Relaxed surfaces of Hf2AlSi2 (P4/mbm)

Miller indices refer to the conventional cell with roughly a = 6.5 Å, c = 3.9 Å. A slab's termination, or an adsorbate's site, needn't be the most stable one. Unless it was free, the lattice is the bulk crystal's, which may come from another functional.

A (100) slab (8 Al, 16 Hf and 16 Si atoms), relaxed in r2SCAN with the first 14 atoms held:
40
Lattice="7.6248 0 0 3.8299 6.5931 0 0 0 28.2166" pbc="T T F"
Hf 8.547 2.725 11.949
Hf 6.65 6.022 11.949
Hf 5.684 1.077 12.963
Hf 3.786 4.374 12.963
Si 0.731 0.421 13.265
Si 6.459 3.717 13.265
Al 2.864 1.648 14.108
Al 8.591 4.945 14.108
Si 4.996 2.876 14.952
Si 10.723 6.172 14.952
Hf 7.669 2.22 15.253
Hf 5.771 5.516 15.253
Hf 4.805 0.571 16.267
Hf 2.907 3.868 16.267
Al 8.582 4.94 7.704
Si 10.903 6.276 8.272
Si 5.148 2.963 8.373
Hf 7.664 2.3 8.708
Hf 5.838 5.472 8.708
Hf 4.896 0.627 9.635
Hf 3.001 3.919 9.635
Si 2.183 1.257 9.873
Si 7.905 4.55 10.05
Al 0.042 0.024 10.779
Al 5.75 3.31 10.827
Si 3.577 2.059 11.629
Si 9.357 5.386 11.657
Si 2.098 1.207 16.56
Si 7.877 4.534 16.587
Al 5.704 3.283 17.389
Al 11.412 6.569 17.438
Si 3.55 2.043 18.166
Si 9.272 5.337 18.344
Hf 8.454 2.674 18.582
Hf 6.559 5.966 18.582
Hf 5.616 1.122 19.509
Hf 3.791 4.293 19.509
Si 6.307 3.63 19.844
Si 0.552 0.317 19.944
Al 2.872 1.653 20.512

A (100) slab (4 Al, 8 Hf and 8 Si atoms), relaxed in r2SCAN with the first 7 atoms held:
20
Lattice="3.8036 0 0 0 6.6083 0 0 0 27.3729" pbc="T T F"
Si 0 4.148 11.648
Hf 1.902 2.159 11.949
Hf 1.902 5.463 12.963
Si 0 0.844 13.265
Al 0 3.304 14.108
Si 0 5.765 14.952
Hf 1.902 1.145 15.253
Al 0 3.419 7.632
Si 0 5.989 8.251
Hf 1.902 1.315 8.505
Hf 1.902 4.61 9.673
Si 0 2.518 9.957
Al 0 0.053 10.764
Hf 1.902 4.538 16.411
Si 0 2.537 16.559
Al 0 6.595 17.383
Hf 1.902 2.008 18.49
Si 0 3.988 18.453
Hf 1.902 5.547 19.387
Si 0 0.697 19.854

A (211) slab (20 Al, 40 Hf and 40 Si atoms), relaxed in r2SCAN with the first 34 atoms held:
100
Lattice="10.09 0 0 4.3015 14.1083 0 0 0 26.6685" pbc="T T F"
Si 2.493 0.769 11.299
Si 9.36 2.542 11.274
Si 9.688 7.823 11.299
Si 6.466 9.596 11.274
Hf 7.143 0.889 11.405
Hf 4.249 7.943 11.405
Al 2.868 5.278 12.167
Al 10.063 12.333 12.167
Hf 1.487 2.614 12.93
Hf 8.682 9.668 12.93
Si 6.137 2.734 13.036
Si 3.243 9.788 13.036
Si 9.36 0.961 13.061
Si 6.466 8.015 13.061
Hf 5.749 5.463 13.288
Al 8.63 6.598 13.334
Hf 12.944 12.517 13.288
Al 5.735 13.652 13.334
Hf 4.315 0.679 13.381
Hf 11.511 7.733 13.381
Si 3.927 3.408 13.632
Si 10.794 5.181 13.607
Si 11.122 10.462 13.632
Si 7.899 12.235 13.607
Hf 8.577 3.528 13.739
Hf 5.683 10.582 13.739
Al 7.196 0.863 14.501
Al 4.302 7.918 14.501
Hf 2.921 5.253 15.264
Hf 10.116 12.307 15.264
Si 10.794 3.6 15.395
Si 7.571 5.373 15.37
Si 7.899 10.654 15.395
Si 4.677 12.427 15.37
Al 0.195 0.426 7.696
Si 3.542 2.777 8.169
Si 10.456 4.408 8.2
Si 10.75 9.809 8.179
Si 7.552 11.483 8.193
Hf 5.807 4.207 8.524
Hf 13.017 11.245 8.541
Al 5.762 1.302 8.562
Al 2.853 8.345 8.583
Hf 2.959 0.171 8.679
Si 8.293 5.182 8.744
Hf 10.139 7.201 8.729
Si 5.37 12.301 8.682
Si 12.272 13.909 8.708
Hf 8.533 2.461 8.81
Si 4.994 6.87 8.754
Hf 5.614 9.543 8.838
Hf 9.962 12.341 9.116
Hf 2.74 5.292 9.16
Al 1.391 2.555 9.674
Al 8.596 9.635 9.659
Hf 7.265 7.034 10.407
Hf 4.373 14.031 10.635
Si 4.706 0.109 10.727
Si 5.031 5.43 10.736
Si 12.227 12.474 10.738
Si 11.902 7.171 10.752
Hf 4.289 2.839 10.914
Hf 11.473 9.881 10.924
Hf 10.103 5.057 11.023
Hf 7.163 12.127 11.002
Al 7.251 4.028 11.06
Al 4.335 11.067 11.063
Hf 10.05 1.085 15.645
Al 2.812 2.114 15.609
Al 10.03 9.183 15.606
Hf 7.202 8.123 15.667
Hf 12.982 10.369 15.745
Hf 5.775 3.303 15.755
Si 5.032 0.712 15.933
Si 5.357 6.033 15.941
Si 12.228 7.776 15.931
Si 12.553 13.08 15.917
Hf 9.992 6.219 16.034
Hf 7.1 13.216 16.262
Al 8.672 3.587 16.995
Al 5.769 10.615 17.01
Hf 7.323 0.85 17.509
Hf 4.403 7.909 17.552
Hf 8.751 10.707 17.83
Si 1.771 0.96 17.924
Hf 1.53 3.681 17.859
Hf 4.226 13.049 17.94
Si 9.371 13.38 17.915
Hf 7.104 5.971 17.99
Si 2.093 6.342 17.96
Si 8.995 7.95 17.986
Hf 4.256 1.935 18.145
Al 4.301 4.839 18.106
Hf 11.438 9.005 18.128
Al 11.512 11.905 18.086
Si 9.697 1.734 18.469
Si 6.522 3.365 18.499
Si 6.813 8.767 18.476
Si 3.615 10.442 18.489
Al 9.869 5.716 18.973

A (310) slab (10 Al, 20 Hf and 20 Si atoms), relaxed in r2SCAN with the first 16 atoms held:
50
Lattice="3.8036 0 0 0 20.8973 0 0 0 24.3814" pbc="T T F"
Hf 1.902 14.225 10.422
Hf 1.902 10.769 10.505
Si 0 4.157 10.612
Si 0 6.292 11.679
Hf 1.902 20.577 11.787
Hf 1.902 17.121 11.87
Al 0 2.09 12.191
Si 0 9.937 12.168
Al 0 12.538 12.191
Si 0 15.139 12.213
Hf 1.902 7.955 12.511
Hf 1.902 4.5 12.594
Si 0 18.785 12.702
Si 0 0.022 13.769
Hf 1.902 14.307 13.877
Hf 1.902 10.852 13.96
Si 0 18.719 7.599
Hf 1.902 12.517 7.762
Si 0 1.584 7.906
Si 0 6.89 7.907
Hf 1.902 8.788 8.005
Si 0 10.674 8.035
Al 0 14.683 8.049
Al 0 4.219 8.166
Hf 1.902 20.481 8.324
Hf 1.902 17.047 8.401
Si 0 12.529 9.639
Hf 1.902 2.548 9.737
Hf 1.902 5.958 9.658
Si 0 0.558 10.089
Al 0 8.365 10.129
Si 0 16.223 10.086
Al 0 18.826 10.118
Si 0 3.621 14.292
Al 0 6.251 14.263
Si 0 8.853 14.295
Al 0 16.712 14.252
Hf 1.902 1.631 14.644
Si 0 12.548 14.742
Hf 1.902 19.119 14.724
Hf 1.902 8.03 15.98
Hf 1.902 4.596 16.057
Al 0 20.858 16.215
Al 0 10.394 16.332
Si 0 14.403 16.347
Hf 1.902 16.289 16.376
Si 0 2.596 16.475
Si 0 18.187 16.474
Hf 1.902 12.56 16.62
Si 0 6.357 16.783

A (201) slab (10 Al, 20 Hf and 20 Si atoms), relaxed in r2SCAN with the first 14 atoms held:
50
Lattice="6.6083 0 0 0 10.0767 0 0 0 26.2516" pbc="T T F"
Si 0.844 3.023 11.268
Si 2.46 8.061 11.268
Si 4.148 1.963 12.489
Si 5.765 7.001 12.489
Hf 5.463 4.261 12.743
Hf 4.449 9.299 12.743
Al 0 1.409 13.126
Al 3.304 6.448 13.126
Hf 2.159 3.596 13.509
Hf 1.145 8.634 13.509
Si 2.46 0.856 13.763
Si 0.844 5.894 13.763
Si 4.148 4.834 14.983
Si 5.765 9.872 14.983
Si 5.761 1.185 7.333
Si 4.152 6.223 7.333
Hf 4.467 3.479 7.913
Hf 5.446 8.517 7.913
Al 3.305 0.716 8.041
Al 6.607 5.755 8.041
Si 0.831 0.138 8.61
Hf 1.182 2.839 8.56
Si 2.473 5.177 8.61
Hf 2.123 7.877 8.56
Si 5.794 4.147 10.014
Si 4.118 9.185 10.014
Hf 5.427 1.397 10.214
Hf 4.485 6.436 10.214
Al 3.319 3.622 10.667
Al 6.593 8.66 10.667
Hf 2.118 0.709 11.003
Hf 1.186 5.747 11.003
Hf 4.49 2.11 15.249
Hf 5.422 7.148 15.249
Al 0.015 4.235 15.585
Al 3.289 9.273 15.585
Hf 1.181 1.421 16.038
Hf 2.123 6.459 16.038
Si 2.49 3.71 16.237
Si 0.814 8.748 16.237
Si 5.777 2.68 17.641
Si 4.135 7.719 17.641
Hf 4.486 5.018 17.692
Hf 5.427 10.056 17.692
Al 3.303 2.102 18.211
Al 0.001 7.14 18.211
Hf 1.163 4.378 18.339
Hf 2.142 9.416 18.339
Si 0.848 1.634 18.918
Si 2.456 6.672 18.918

A (210) slab (16 Al, 32 Hf and 32 Si atoms), relaxed in r2SCAN with the first 30 atoms held:
80
Lattice="7.6072 0 0 0 14.7767 0 0 0 26.8213" pbc="T T F"
Hf 1.902 2.897 11.421
Hf 5.705 2.897 11.421
Hf 1.902 9.378 11.874
Hf 5.705 9.378 11.874
Al 0 11.821 11.933
Al 3.804 11.821 11.933
Hf 1.902 14.265 11.992
Hf 5.705 14.265 11.992
Hf 1.902 5.969 12.445
Hf 5.705 5.969 12.445
Si 0 7.734 13.033
Si 3.804 7.734 13.033
Si 0 4.056 13.065
Si 3.804 4.056 13.065
Al 0 1.478 13.411
Al 3.804 1.478 13.411
Si 0 9.998 13.788
Si 3.804 9.998 13.788
Si 0 13.676 13.756
Si 3.804 13.676 13.756
Hf 1.902 11.763 14.376
Hf 5.705 11.763 14.376
Hf 1.902 3.467 14.83
Hf 5.705 3.467 14.83
Al 0 5.911 14.888
Al 3.804 5.911 14.888
Hf 1.902 8.354 14.947
Hf 5.705 8.354 14.947
Hf 1.902 0.059 15.4
Hf 5.705 0.059 15.4
Al 0 13.406 7.693
Si 0 10.702 7.805
Si 3.804 10.634 7.858
Si 0 6.892 7.988
Si 3.804 6.899 7.999
Hf 1.89 8.735 8.496
Hf 5.717 8.735 8.496
Hf 1.802 0.589 8.952
Hf 5.805 0.589 8.952
Al 0 2.936 8.995
Al 3.804 2.908 8.971
Hf 1.9 5.329 8.998
Hf 5.707 5.329 8.998
Hf 1.939 11.902 9.429
Hf 5.668 11.902 9.429
Si 3.804 13.738 9.886
Si 0 10.016 10.082
Si 3.804 9.964 10.103
Si 0 13.667 10.142
Al 0 7.371 10.466
Al 3.804 7.357 10.471
Si 3.804 1.118 10.823
Si 0 4.793 10.796
Si 3.804 4.788 10.792
Si 0 1.139 10.872
Si 3.804 1.816 15.949
Si 0 1.837 15.998
Si 0 12.944 16.029
Si 3.804 12.939 16.025
Al 0 10.375 16.351
Al 3.804 10.361 16.355
Si 3.804 4.065 16.68
Si 3.804 7.716 16.739
Si 0 7.768 16.718
Si 0 3.994 16.936
Hf 1.865 5.83 17.393
Hf 5.742 5.83 17.393
Al 3.804 0.019 17.827
Hf 1.904 12.403 17.823
Hf 5.704 12.403 17.823
Al 0 0.047 17.851
Hf 2.001 2.367 17.869
Hf 5.606 2.367 17.869
Hf 1.914 8.997 18.326
Hf 5.693 8.997 18.326
Si 0 10.833 18.822
Si 3.804 10.84 18.833
Si 3.804 7.03 19.016
Si 0 7.098 18.964
Al 3.804 4.326 19.129
